Relaxed crystal structures

Bi12GeO20 (I23), relaxed in r2SCANh:
{"group": "I23", "cell": {"a": 10.169}, "sites": [["Bi", "24f", 0.0168, 0.1762, 0.6814], ["Ge", "2a", 0, 0, 0], ["O", "8c", 0.1002, 0.1002, 0.1002], ["O", "8c", 0.3056, 0.3056, 0.3056], ["O", "24f", 0.0135, 0.3658, 0.2524]]}

LuBi23Ge2O40 (P1), relaxed in r2SCANh:
{"group": "P1", "cell": {"a": 10.215, "b": 10.149, "c": 10.122, "alpha": 89.95, "beta": 88.88, "gamma": 90.33}, "sites": [["Lu", "1a", 0.1826, 0.314, 1.0201], ["Bi", "1a", 0.3196, 0.8165, 0.529], ["Bi", "1a", 0.3274, 0.1792, 0.4877], ["Bi", "1a", 0.1764, 0.6736, 0.027], ["Bi", "1a", 0.5123, 0.323, 0.8186], ["Bi", "1a", 0.9865, 0.1737, 0.3081], ["Bi", "1a", 0.0195, 0.1785, 0.6838], ["Bi", "1a", 0.4938, 0.3174, 0.1766], ["Bi", "1a", 0.6703, 0.9864, 0.819], ["Bi", "1a", 0.1669, 0.5131, 0.6928], ["Bi", "1a", 0.8116, 0.4861, 0.6688], ["Bi", "1a", 0.3018, 0.0251, 0.8328], ["Bi", "1a", 0.6746, 0.8234, 0.4816], ["Bi", "1a", 0.828, 0.3194, 0.0059], ["Bi", "1a", 0.8227, 0.681, 0.9754], ["Bi", "1a", 0.6797, 0.1871, 0.5084], ["Bi", "1a", 0.0224, 0.8227, 0.322], ["Bi", "1a", 0.4809, 0.6762, 0.8177], ["Bi", "1a", 0.5168, 0.6719, 0.1784], ["Bi", "1a", 0.977, 0.8272, 0.6781], ["Bi", "1a", 0.1894, 0.4753, 0.3327], ["Bi", "1a", 0.6931, 0.0143, 0.1706], ["Bi", "1a", 0.3319, 0.9767, 0.1825], ["Bi", "1a", 0.816, 0.522, 0.3196], ["Ge", "1a", -0.0024, 0.0084, -0.005], ["Ge", "1a", 0.497, 0.4986, 0.5033], ["O", "1a", 0.0957, 0.9084, 0.8927], ["O", "1a", 0.403, 0.3938, 0.6069], ["O", "1a", 0.8914, 0.1033, 0.8984], ["O", "1a", 0.0972, 0.1175, 0.0853], ["O", "1a", 0.2986, 0.6931, 0.7074], ["O", "1a", 0.1818, 0.2, 0.8188], ["O", "1a", 0.6905, 0.3075, 0.6901], ["O", "1a", 0.316, 0.305, 0.3092], ["O", "1a", 0.8686, 0.2556, 0.4733], ["O", "1a", 0.1392, 0.2503, 0.5148], ["O", "1a", 0.6398, 0.2528, 0.9823], ["O", "1a", 0.3727, 0.2483, 0.0214], ["O", "1a", 0.0016, 0.637, 0.7485], ["O", "1a", 0.9761, 0.3695, 0.7404], ["O", "1a", 0.5101, 0.8646, 0.7489], ["O", "1a", 0.48, 0.1346, 0.7537], ["O", "1a", 0.2471, 0.989, 0.6393], ["O", "1a", 0.2569, 0.0125, 0.3696], ["O", "1a", 0.2087, 0.4839, 0.8872], ["O", "1a", 0.251, 0.5075, 0.1384], ["O", "1a", 0.6067, 0.4062, 0.4041], ["O", "1a", 0.9061, 0.91, 0.1064], ["O", "1a", 0.3914, 0.591, 0.4034], ["O", "1a", 0.5909, 0.6056, 0.6016], ["O", "1a", 0.8119, 0.1958, 0.1874], ["O", "1a", 0.6944, 0.6925, 0.3049], ["O", "1a", 0.2028, 0.8025, 0.2054], ["O", "1a", 0.7983, 0.8094, 0.8033], ["O", "1a", 0.3674, 0.7413, 0.9958], ["O", "1a", 0.6344, 0.7479, 0.0145], ["O", "1a", 0.1305, 0.7515, 0.4955], ["O", "1a", 0.8608, 0.7519, 0.5131], ["O", "1a", 0.5216, 0.1292, 0.2484], ["O", "1a", 0.4911, 0.861, 0.2515], ["O", "1a", 0.0463, 0.3509, 0.2198], ["O", "1a", 0.9903, 0.6352, 0.2504], ["O", "1a", 0.7571, 0.4875, 0.1287], ["O", "1a", 0.748, 0.5159, 0.8619], ["O", "1a", 0.7542, 0.9862, 0.3612], ["O", "1a", 0.7427, 0.0159, 0.6289]]}

Bi23GaGe2O40 (P1), relaxed in r2SCANh:
{"group": "P1", "cell": {"a": 10.191, "b": 10.177, "c": 10.196, "alpha": 88.76, "beta": 89.18, "gamma": 90.39}, "sites": [["Ga", "1a", 0.1969, 0.2823, 0.9577], ["Bi", "1a", 0.3238, 0.803, 0.5354], ["Bi", "1a", 0.3227, 0.1738, 0.4879], ["Bi", "1a", 0.1762, 0.6735, 0.0449], ["Bi", "1a", 0.5121, 0.3182, 0.8135], ["Bi", "1a", 0.9862, 0.1898, 0.3109], ["Bi", "1a", 0.0075, 0.1757, 0.6741], ["Bi", "1a", 0.4763, 0.3233, 0.1713], ["Bi", "1a", 0.6707, 0.9822, 0.8198], ["Bi", "1a", 0.1593, 0.5012, 0.7066], ["Bi", "1a", 0.8027, 0.4915, 0.6666], ["Bi", "1a", 0.3066, 0.0099, 0.8257], ["Bi", "1a", 0.6766, 0.8247, 0.4792], ["Bi", "1a", 0.8257, 0.3264, 0.0064], ["Bi", "1a", 0.8225, 0.6788, 0.9749], ["Bi", "1a", 0.6747, 0.1859, 0.5103], ["Bi", "1a", 0.0283, 0.8341, 0.326], ["Bi", "1a", 0.4796, 0.6738, 0.8305], ["Bi", "1a", 0.5228, 0.6762, 0.186], ["Bi", "1a", 0.98, 0.8225, 0.6785], ["Bi", "1a", 0.1931, 0.4809, 0.3439], ["Bi", "1a", 0.6971, 0.0276, 0.1726], ["Bi", "1a", 0.3367, 0.9839, 0.1823], ["Bi", "1a", 0.829, 0.5256, 0.3166], ["Ge", "1a", -0.0015, 0.0341, -0.0065], ["Ge", "1a", 0.5023, 0.4924, 0.5055], ["O", "1a", 0.0975, 0.9289, 0.9035], ["O", "1a", 0.404, 0.3836, 0.6013], ["O", "1a", 0.8804, 0.1106, 0.8945], ["O", "1a", 0.0861, 0.1721, 0.0597], ["O", "1a", 0.2979, 0.6844, 0.7158], ["O", "1a", 0.1944, 0.1938, 0.7968], ["O", "1a", 0.6907, 0.3091, 0.6892], ["O", "1a", 0.3088, 0.3058, 0.313], ["O", "1a", 0.8692, 0.2433, 0.4832], ["O", "1a", 0.1329, 0.243, 0.5107], ["O", "1a", 0.6345, 0.2603, 0.9853], ["O", "1a", 0.3631, 0.2474, 0.0135], ["O", "1a", 0.0033, 0.6327, 0.7544], ["O", "1a", 0.9748, 0.3648, 0.7337], ["O", "1a", 0.5082, 0.8593, 0.7507], ["O", "1a", 0.4874, 0.1285, 0.7537], ["O", "1a", 0.2469, 0.9773, 0.637], ["O", "1a", 0.2554, 0.013, 0.3655], ["O", "1a", 0.1897, 0.4571, 0.9049], ["O", "1a", 0.2678, 0.5309, 0.1615], ["O", "1a", 0.6081, 0.4046, 0.4021], ["O", "1a", 0.9216, 0.9497, 0.1248], ["O", "1a", 0.4011, 0.5972, 0.4125], ["O", "1a", 0.5971, 0.5913, 0.6101], ["O", "1a", 0.8049, 0.2105, 0.1949], ["O", "1a", 0.7004, 0.7043, 0.3042], ["O", "1a", 0.201, 0.8113, 0.2037], ["O", "1a", 0.8003, 0.8072, 0.7995], ["O", "1a", 0.366, 0.7438, 0.9967], ["O", "1a", 0.6349, 0.7488, 0.012], ["O", "1a", 0.1332, 0.7458, 0.4963], ["O", "1a", 0.864, 0.7561, 0.5164], ["O", "1a", 0.5141, 0.1341, 0.2418], ["O", "1a", 0.4914, 0.8659, 0.2509], ["O", "1a", 0.0156, 0.3838, 0.2602], ["O", "1a", 0.9921, 0.6505, 0.2491], ["O", "1a", 0.7624, 0.4994, 0.1275], ["O", "1a", 0.7495, 0.5185, 0.8625], ["O", "1a", 0.7483, 0.9947, 0.3661], ["O", "1a", 0.7411, 0.0164, 0.631]]}

Bi23Ge2AsO40 (P1), relaxed in r2SCANh:
{"group": "P1", "cell": {"a": 10.142, "b": 10.162, "c": 10.18, "alpha": 89.74, "beta": 90.44, "gamma": 89.9}, "sites": [["As", "1a", 0.2004, 0.3156, 0.9472], ["Bi", "1a", 0.3237, 0.8182, 0.5191], ["Bi", "1a", 0.3289, 0.1822, 0.4841], ["Bi", "1a", 0.1743, 0.6787, 0.0233], ["Bi", "1a", 0.5266, 0.3263, 0.8169], ["Bi", "1a", 0.9884, 0.1736, 0.3113], ["Bi", "1a", 0.0176, 0.1794, 0.6735], ["Bi", "1a", 0.4777, 0.3307, 0.1826], ["Bi", "1a", 0.6878, 0.9835, 0.8277], ["Bi", "1a", 0.1798, 0.5138, 0.6722], ["Bi", "1a", 0.8187, 0.4865, 0.6744], ["Bi", "1a", 0.3291, 0.017, 0.8236], ["Bi", "1a", 0.6764, 0.8141, 0.4823], ["Bi", "1a", 0.8316, 0.3145, 0.0157], ["Bi", "1a", 0.8224, 0.6777, 0.9861], ["Bi", "1a", 0.6814, 0.1757, 0.5176], ["Bi", "1a", 0.0118, 0.8225, 0.3213], ["Bi", "1a", 0.4835, 0.6775, 0.8225], ["Bi", "1a", 0.512, 0.6788, 0.1827], ["Bi", "1a", 0.9863, 0.824, 0.6865], ["Bi", "1a", 0.1784, 0.4827, 0.3227], ["Bi", "1a", 0.674, 0.0183, 0.1768], ["Bi", "1a", 0.3073, 0.9873, 0.1759], ["Bi", "1a", 0.8169, 0.5124, 0.3214], ["Ge", "1a", -0.005, -0.008, 0.0039], ["Ge", "1a", 0.4984, 0.5016, 0.4959], ["O", "1a", 0.0982, 0.8962, 0.9041], ["O", "1a", 0.4003, 0.3982, 0.5936], ["O", "1a", 0.8955, 0.0947, 0.9038], ["O", "1a", 0.0905, 0.0839, 0.1153], ["O", "1a", 0.3043, 0.691, 0.6967], ["O", "1a", 0.2022, 0.205, 0.8069], ["O", "1a", 0.6997, 0.3053, 0.6911], ["O", "1a", 0.3056, 0.3058, 0.3061], ["O", "1a", 0.8719, 0.2406, 0.4911], ["O", "1a", 0.1403, 0.251, 0.5164], ["O", "1a", 0.6392, 0.2495, 0.9828], ["O", "1a", 0.3571, 0.2618, 0.0001], ["O", "1a", 0.017, 0.6326, 0.7491], ["O", "1a", 0.9892, 0.368, 0.7397], ["O", "1a", 0.5088, 0.8684, 0.7567], ["O", "1a", 0.4914, 0.1356, 0.7512], ["O", "1a", 0.2531, 0.9902, 0.6377], ["O", "1a", 0.2503, 0.0144, 0.3677], ["O", "1a", 0.2523, 0.4647, 0.8613], ["O", "1a", 0.2593, 0.5253, 0.1437], ["O", "1a", 0.5912, 0.4048, 0.3857], ["O", "1a", 0.8911, 0.889, 0.0975], ["O", "1a", 0.3977, 0.6096, 0.4036], ["O", "1a", 0.6037, 0.5962, 0.5962], ["O", "1a", 0.8081, 0.1919, 0.1939], ["O", "1a", 0.6952, 0.6945, 0.3054], ["O", "1a", 0.1903, 0.8068, 0.1936], ["O", "1a", 0.8064, 0.8035, 0.8056], ["O", "1a", 0.3638, 0.7449, 0.986], ["O", "1a", 0.6313, 0.7442, 0.0116], ["O", "1a", 0.1337, 0.7533, 0.4873], ["O", "1a", 0.8684, 0.7541, 0.514], ["O", "1a", 0.5108, 0.1395, 0.2446], ["O", "1a", 0.484, 0.8694, 0.2449], ["O", "1a", 0.0106, 0.3666, 0.2512], ["O", "1a", 0.9857, 0.6323, 0.2546], ["O", "1a", 0.7535, 0.4839, 0.1313], ["O", "1a", 0.7519, 0.5108, 0.8634], ["O", "1a", 0.7428, 0.9865, 0.3668], ["O", "1a", 0.7511, 0.0135, 0.637]]}

Bi12GeO20 (I23), relaxed in HSEsol:
{"group": "I23", "cell": {"a": 10.074}, "sites": [["Bi", "24f", 0.0165, 0.1753, 0.6809], ["Ge", "2a", 0, 0, 0], ["O", "8c", 0.1008, 0.1008, 0.1008], ["O", "8c", 0.3058, 0.3058, 0.3058], ["O", "24f", 0.0129, 0.3659, 0.252]]}

Bi24HfGeO40 (P23), relaxed in HSEsol:
{"group": "P23", "cell": {"a": 10.11}, "sites": [["Bi", "12j", 0.0134, 0.1769, 0.6796], ["Bi", "12j", 0.1816, 0.4837, 0.3257], ["Hf", "1a", 0, 0, 0], ["Ge", "1b", 0.5, 0.5, 0.5], ["O", "4e", 0.1112, 0.1112, 0.1112], ["O", "4e", 0.3066, 0.3066, 0.3066], ["O", "4e", 0.6004, 0.6004, 0.6004], ["O", "4e", 0.8163, 0.8163, 0.8163], ["O", "12j", 0.0126, 0.3671, 0.255], ["O", "12j", 0.1363, 0.2491, 0.515]]}

Bi23Ge2SbO40 (P1), relaxed in r2SCANh:
{"group": "P1", "cell": {"a": 10.154, "b": 10.172, "c": 10.178, "alpha": 89.91, "beta": 90.32, "gamma": 89.86}, "sites": [["Sb", "1a", 0.1847, 0.3222, 0.9646], ["Bi", "1a", 0.3233, 0.8205, 0.5177], ["Bi", "1a", 0.3272, 0.1836, 0.4832], ["Bi", "1a", 0.1745, 0.6833, 0.0183], ["Bi", "1a", 0.5223, 0.3252, 0.8176], ["Bi", "1a", 0.9858, 0.1745, 0.3153], ["Bi", "1a", 0.018, 0.1776, 0.6768], ["Bi", "1a", 0.4808, 0.3267, 0.1807], ["Bi", "1a", 0.6851, 0.9826, 0.8259], ["Bi", "1a", 0.1812, 0.5177, 0.6704], ["Bi", "1a", 0.8188, 0.4841, 0.6756], ["Bi", "1a", 0.3243, 0.0173, 0.8241], ["Bi", "1a", 0.6756, 0.816, 0.4825], ["Bi", "1a", 0.8274, 0.3154, 0.017], ["Bi", "1a", 0.8229, 0.6785, 0.9852], ["Bi", "1a", 0.6789, 0.178, 0.5173], ["Bi", "1a", 0.0135, 0.8228, 0.3194], ["Bi", "1a", 0.4835, 0.6772, 0.8203], ["Bi", "1a", 0.5143, 0.6776, 0.1825], ["Bi", "1a", 0.9836, 0.824, 0.6834], ["Bi", "1a", 0.1803, 0.4835, 0.3198], ["Bi", "1a", 0.6767, 0.0166, 0.1768], ["Bi", "1a", 0.3118, 0.9858, 0.1762], ["Bi", "1a", 0.8181, 0.5137, 0.3233], ["Ge", "1a", -0.0025, -0.005, 0.0032], ["Ge", "1a", 0.5, 0.501, 0.4974], ["O", "1a", 0.1002, 0.8977, 0.9033], ["O", "1a", 0.3993, 0.4, 0.5955], ["O", "1a", 0.8974, 0.0961, 0.9029], ["O", "1a", 0.0951, 0.0893, 0.1108], ["O", "1a", 0.3051, 0.6933, 0.6946], ["O", "1a", 0.1971, 0.1986, 0.8076], ["O", "1a", 0.6972, 0.3047, 0.6934], ["O", "1a", 0.3057, 0.3056, 0.3054], ["O", "1a", 0.8688, 0.2431, 0.4895], ["O", "1a", 0.1378, 0.2495, 0.5157], ["O", "1a", 0.6351, 0.2511, 0.9856], ["O", "1a", 0.3607, 0.2585, 0.0092], ["O", "1a", 0.0154, 0.6335, 0.7472], ["O", "1a", 0.9888, 0.3667, 0.7431], ["O", "1a", 0.5112, 0.8673, 0.7546], ["O", "1a", 0.4882, 0.1354, 0.7518], ["O", "1a", 0.2525, 0.9884, 0.6366], ["O", "1a", 0.252, 0.0139, 0.3674], ["O", "1a", 0.2506, 0.4765, 0.86], ["O", "1a", 0.2518, 0.5168, 0.1338], ["O", "1a", 0.5977, 0.4011, 0.3946], ["O", "1a", 0.8957, 0.892, 0.0987], ["O", "1a", 0.4004, 0.6049, 0.3996], ["O", "1a", 0.6017, 0.5984, 0.5988], ["O", "1a", 0.8068, 0.1921, 0.1945], ["O", "1a", 0.6944, 0.6942, 0.3055], ["O", "1a", 0.1925, 0.8054, 0.1941], ["O", "1a", 0.8059, 0.8038, 0.8058], ["O", "1a", 0.3644, 0.7474, 0.9851], ["O", "1a", 0.6328, 0.7454, 0.0125], ["O", "1a", 0.1339, 0.7537, 0.487], ["O", "1a", 0.8669, 0.7533, 0.5135], ["O", "1a", 0.5119, 0.1365, 0.2456], ["O", "1a", 0.4856, 0.8679, 0.2459], ["O", "1a", 0.01, 0.3667, 0.2552], ["O", "1a", 0.9859, 0.633, 0.2534], ["O", "1a", 0.7532, 0.4847, 0.1333], ["O", "1a", 0.7521, 0.5114, 0.8646], ["O", "1a", 0.7447, 0.9859, 0.3664], ["O", "1a", 0.7494, 0.0128, 0.6358]]}

YBi23Ge2O40 (P1), relaxed in r2SCANh:
{"group": "P1", "cell": {"a": 10.216, "b": 10.161, "c": 10.125, "alpha": 89.92, "beta": 89.02, "gamma": 90.33}, "sites": [["Y", "1a", 0.1818, 0.3141, 1.0208], ["Bi", "1a", 0.3204, 0.8168, 0.5264], ["Bi", "1a", 0.3262, 0.1796, 0.4865], ["Bi", "1a", 0.1769, 0.6754, 0.0248], ["Bi", "1a", 0.5126, 0.3219, 0.8207], ["Bi", "1a", 0.9857, 0.174, 0.312], ["Bi", "1a", 0.0194, 0.1778, 0.6851], ["Bi", "1a", 0.4949, 0.3173, 0.178], ["Bi", "1a", 0.6718, 0.9853, 0.8196], ["Bi", "1a", 0.1695, 0.5141, 0.6912], ["Bi", "1a", 0.8132, 0.4846, 0.6708], ["Bi", "1a", 0.3039, 0.0232, 0.831], ["Bi", "1a", 0.6751, 0.8232, 0.482], ["Bi", "1a", 0.8281, 0.3198, 0.0085], ["Bi", "1a", 0.8232, 0.6814, 0.9768], ["Bi", "1a", 0.6787, 0.1871, 0.5107], ["Bi", "1a", 0.0218, 0.8228, 0.3212], ["Bi", "1a", 0.4813, 0.6758, 0.8172], ["Bi", "1a", 0.5168, 0.6722, 0.1785], ["Bi", "1a", 0.9779, 0.8263, 0.6782], ["Bi", "1a", 0.1891, 0.4766, 0.3328], ["Bi", "1a", 0.6924, 0.0147, 0.1715], ["Bi", "1a", 0.3309, 0.9769, 0.1815], ["Bi", "1a", 0.8162, 0.5219, 0.3212], ["Ge", "1a", -0.0015, 0.0065, -0.0042], ["Ge", "1a", 0.497, 0.4983, 0.504], ["O", "1a", 0.0966, 0.9069, 0.8933], ["O", "1a", 0.4016, 0.3946, 0.607], ["O", "1a", 0.8944, 0.1035, 0.8987], ["O", "1a", 0.0985, 0.1131, 0.0883], ["O", "1a", 0.3, 0.6937, 0.7051], ["O", "1a", 0.1838, 0.1975, 0.8165], ["O", "1a", 0.6914, 0.3066, 0.6916], ["O", "1a", 0.3142, 0.3048, 0.3067], ["O", "1a", 0.8673, 0.2559, 0.475], ["O", "1a", 0.1376, 0.2491, 0.5135], ["O", "1a", 0.6408, 0.2525, 0.9835], ["O", "1a", 0.3761, 0.248, 0.0202], ["O", "1a", 0.0033, 0.6366, 0.7484], ["O", "1a", 0.9781, 0.3687, 0.743], ["O", "1a", 0.5117, 0.8641, 0.7489], ["O", "1a", 0.4816, 0.1339, 0.7541], ["O", "1a", 0.2487, 0.9881, 0.6377], ["O", "1a", 0.257, 0.0124, 0.3689], ["O", "1a", 0.2147, 0.4868, 0.8849], ["O", "1a", 0.25, 0.5102, 0.1391], ["O", "1a", 0.606, 0.4047, 0.4058], ["O", "1a", 0.9048, 0.9075, 0.1046], ["O", "1a", 0.3921, 0.5906, 0.4027], ["O", "1a", 0.5912, 0.6051, 0.6021], ["O", "1a", 0.8116, 0.1952, 0.1887], ["O", "1a", 0.694, 0.692, 0.3054], ["O", "1a", 0.2017, 0.8036, 0.2037], ["O", "1a", 0.7999, 0.8087, 0.804], ["O", "1a", 0.3676, 0.7428, 0.9945], ["O", "1a", 0.6348, 0.7476, 0.0146], ["O", "1a", 0.1313, 0.7515, 0.4938], ["O", "1a", 0.8614, 0.7515, 0.5133], ["O", "1a", 0.5218, 0.1294, 0.25], ["O", "1a", 0.4904, 0.8609, 0.2512], ["O", "1a", 0.0432, 0.3515, 0.2234], ["O", "1a", 0.9897, 0.6349, 0.2512], ["O", "1a", 0.7566, 0.4866, 0.1306], ["O", "1a", 0.7494, 0.5149, 0.8634], ["O", "1a", 0.7547, 0.9853, 0.3617], ["O", "1a", 0.7437, 0.0151, 0.6297]]}

Bi24SnGeO40 (P23), relaxed in r2SCANh:
{"group": "P23", "cell": {"a": 10.203}, "sites": [["Bi", "12j", 0.0152, 0.1775, 0.6799], ["Bi", "12j", 0.1819, 0.4829, 0.3246], ["Sn", "1a", 0, 0, 0], ["Ge", "1b", 0.5, 0.5, 0.5], ["O", "4e", 0.1106, 0.1106, 0.1106], ["O", "4e", 0.3058, 0.3058, 0.3058], ["O", "4e", 0.5999, 0.5999, 0.5999], ["O", "4e", 0.8119, 0.8119, 0.8119], ["O", "12j", 0.0128, 0.3668, 0.2556], ["O", "12j", 0.1357, 0.248, 0.5139]]}

Bi24SnGeO40 (P23), relaxed in HSEsol:
{"group": "P23", "cell": {"a": 10.108}, "sites": [["Bi", "12j", 0.0148, 0.1766, 0.6795], ["Bi", "12j", 0.1814, 0.4832, 0.3256], ["Sn", "1a", 0, 0, 0], ["Ge", "1b", 0.5, 0.5, 0.5], ["O", "4e", 0.1111, 0.1111, 0.1111], ["O", "4e", 0.306, 0.306, 0.306], ["O", "4e", 0.6005, 0.6005, 0.6005], ["O", "4e", 0.8126, 0.8126, 0.8126], ["O", "12j", 0.0122, 0.3669, 0.2553], ["O", "12j", 0.1357, 0.2484, 0.5135]]}

Bi23AlGe2O40 (P1), relaxed in r2SCANh:
{"group": "P1", "cell": {"a": 10.185, "b": 10.179, "c": 10.193, "alpha": 88.66, "beta": 89.16, "gamma": 90.3}, "sites": [["Al", "1a", 0.198, 0.2783, 0.955], ["Bi", "1a", 0.3238, 0.8007, 0.5377], ["Bi", "1a", 0.3238, 0.1716, 0.4863], ["Bi", "1a", 0.1763, 0.673, 0.047], ["Bi", "1a", 0.5108, 0.3184, 0.8102], ["Bi", "1a", 0.9873, 0.1904, 0.3097], ["Bi", "1a", 0.0088, 0.1747, 0.6734], ["Bi", "1a", 0.4736, 0.3228, 0.167], ["Bi", "1a", 0.6709, 0.9821, 0.8203], ["Bi", "1a", 0.1579, 0.4975, 0.7115], ["Bi", "1a", 0.8019, 0.4925, 0.6663], ["Bi", "1a", 0.3064, 0.0096, 0.8257], ["Bi", "1a", 0.6765, 0.825, 0.4799], ["Bi", "1a", 0.8241, 0.3264, 0.0054], ["Bi", "1a", 0.8229, 0.6783, 0.9753], ["Bi", "1a", 0.6758, 0.1858, 0.5097], ["Bi", "1a", 0.0286, 0.8346, 0.3265], ["Bi", "1a", 0.4801, 0.6739, 0.832], ["Bi", "1a", 0.5233, 0.6761, 0.1867], ["Bi", "1a", 0.9808, 0.8211, 0.6793], ["Bi", "1a", 0.194, 0.4804, 0.3461], ["Bi", "1a", 0.6978, 0.0285, 0.1726], ["Bi", "1a", 0.337, 0.9832, 0.1812], ["Bi", "1a", 0.8295, 0.5259, 0.3166], ["Ge", "1a", -0.0009, 0.0371, -0.0064], ["Ge", "1a", 0.5037, 0.4918, 0.5055], ["O", "1a", 0.0973, 0.9308, 0.9037], ["O", "1a", 0.4068, 0.3808, 0.6002], ["O", "1a", 0.8779, 0.1105, 0.8956], ["O", "1a", 0.0869, 0.1775, 0.0525], ["O", "1a", 0.2979, 0.6837, 0.7182], ["O", "1a", 0.1957, 0.1952, 0.8008], ["O", "1a", 0.6905, 0.3096, 0.689], ["O", "1a", 0.3089, 0.3058, 0.3137], ["O", "1a", 0.8713, 0.2407, 0.4838], ["O", "1a", 0.1346, 0.2423, 0.5119], ["O", "1a", 0.6322, 0.2608, 0.9854], ["O", "1a", 0.3561, 0.2488, 0.0139], ["O", "1a", 0.003, 0.6313, 0.7565], ["O", "1a", 0.9739, 0.3639, 0.7317], ["O", "1a", 0.5087, 0.8587, 0.7507], ["O", "1a", 0.4871, 0.1281, 0.7529], ["O", "1a", 0.2463, 0.9772, 0.6371], ["O", "1a", 0.2536, 0.0138, 0.3634], ["O", "1a", 0.1839, 0.447, 0.9084], ["O", "1a", 0.2691, 0.5319, 0.1639], ["O", "1a", 0.6113, 0.4064, 0.4023], ["O", "1a", 0.9246, 0.9544, 0.1276], ["O", "1a", 0.4011, 0.5967, 0.414], ["O", "1a", 0.5964, 0.5908, 0.6116], ["O", "1a", 0.8049, 0.2114, 0.1954], ["O", "1a", 0.7007, 0.705, 0.3052], ["O", "1a", 0.2007, 0.8111, 0.2038], ["O", "1a", 0.8006, 0.8073, 0.7999], ["O", "1a", 0.3662, 0.7437, 0.9982], ["O", "1a", 0.6354, 0.7493, 0.0129], ["O", "1a", 0.1332, 0.7448, 0.4971], ["O", "1a", 0.8638, 0.7558, 0.5177], ["O", "1a", 0.513, 0.134, 0.2394], ["O", "1a", 0.4911, 0.8656, 0.2518], ["O", "1a", 0.0161, 0.3848, 0.2613], ["O", "1a", 0.9919, 0.6521, 0.2479], ["O", "1a", 0.7625, 0.5001, 0.1275], ["O", "1a", 0.7489, 0.5192, 0.8624], ["O", "1a", 0.7477, 0.9952, 0.3666], ["O", "1a", 0.7413, 0.0169, 0.6313]]}

Bi23ScGe2O40 (P1), relaxed in r2SCANh:
{"group": "P1", "cell": {"a": 10.218, "b": 10.117, "c": 10.161, "alpha": 90.66, "beta": 89.7, "gamma": 90.62}, "sites": [["Sc", "1a", 0.1995, 0.3132, 0.9868], ["Bi", "1a", 0.3245, 0.8171, 0.5271], ["Bi", "1a", 0.3227, 0.1819, 0.4851], ["Bi", "1a", 0.1763, 0.6691, 0.0175], ["Bi", "1a", 0.5182, 0.3237, 0.8215], ["Bi", "1a", 0.9794, 0.1784, 0.3186], ["Bi", "1a", 0.0176, 0.1766, 0.684], ["Bi", "1a", 0.4891, 0.3147, 0.1808], ["Bi", "1a", 0.6757, 0.9851, 0.823], ["Bi", "1a", 0.1734, 0.513, 0.6822], ["Bi", "1a", 0.8159, 0.4837, 0.6724], ["Bi", "1a", 0.3103, 0.0244, 0.8292], ["Bi", "1a", 0.6775, 0.8198, 0.4835], ["Bi", "1a", 0.8297, 0.3208, 0.0143], ["Bi", "1a", 0.8233, 0.6815, 0.9794], ["Bi", "1a", 0.6742, 0.1801, 0.5156], ["Bi", "1a", 0.0298, 0.8246, 0.3232], ["Bi", "1a", 0.4824, 0.6744, 0.8184], ["Bi", "1a", 0.5235, 0.6683, 0.1825], ["Bi", "1a", 0.9801, 0.8254, 0.6816], ["Bi", "1a", 0.1851, 0.4784, 0.3236], ["Bi", "1a", 0.6959, 0.0129, 0.1742], ["Bi", "1a", 0.3325, 0.9707, 0.1816], ["Bi", "1a", 0.8239, 0.5201, 0.3229], ["Ge", "1a", 0.0026, 0.0264, -0.0024], ["Ge", "1a", 0.4993, 0.496, 0.4995], ["O", "1a", 0.1039, 0.9218, 0.905], ["O", "1a", 0.3953, 0.3994, 0.5998], ["O", "1a", 0.8896, 0.1052, 0.8942], ["O", "1a", 0.0894, 0.1596, 0.0744], ["O", "1a", 0.3031, 0.6914, 0.7019], ["O", "1a", 0.1917, 0.2009, 0.8095], ["O", "1a", 0.693, 0.3074, 0.6927], ["O", "1a", 0.307, 0.3011, 0.3046], ["O", "1a", 0.8647, 0.2456, 0.4862], ["O", "1a", 0.1333, 0.2465, 0.5123], ["O", "1a", 0.6403, 0.2551, 0.9834], ["O", "1a", 0.3741, 0.2491, 0.0111], ["O", "1a", 0.0101, 0.6371, 0.7515], ["O", "1a", 0.9812, 0.3677, 0.7449], ["O", "1a", 0.5118, 0.8631, 0.7508], ["O", "1a", 0.4865, 0.1352, 0.7505], ["O", "1a", 0.2494, 0.9863, 0.6378], ["O", "1a", 0.2568, 0.0067, 0.3675], ["O", "1a", 0.2264, 0.4823, 0.8736], ["O", "1a", 0.2273, 0.489, 0.1237], ["O", "1a", 0.5992, 0.3919, 0.4025], ["O", "1a", 0.9173, 0.9332, 0.1159], ["O", "1a", 0.4055, 0.5957, 0.3951], ["O", "1a", 0.5992, 0.5985, 0.5998], ["O", "1a", 0.8032, 0.2002, 0.1943], ["O", "1a", 0.6976, 0.6977, 0.3033], ["O", "1a", 0.2037, 0.7918, 0.2029], ["O", "1a", 0.8032, 0.8079, 0.8062], ["O", "1a", 0.3668, 0.7361, 0.9925], ["O", "1a", 0.636, 0.7484, 0.015], ["O", "1a", 0.1351, 0.7491, 0.4943], ["O", "1a", 0.8651, 0.7524, 0.5156], ["O", "1a", 0.5154, 0.1239, 0.2424], ["O", "1a", 0.4902, 0.8592, 0.2505], ["O", "1a", 0.0072, 0.3719, 0.2649], ["O", "1a", 0.9884, 0.6365, 0.2522], ["O", "1a", 0.7567, 0.4908, 0.1326], ["O", "1a", 0.7537, 0.5157, 0.8653], ["O", "1a", 0.7526, 0.9881, 0.3667], ["O", "1a", 0.7453, 0.0128, 0.6342]]}
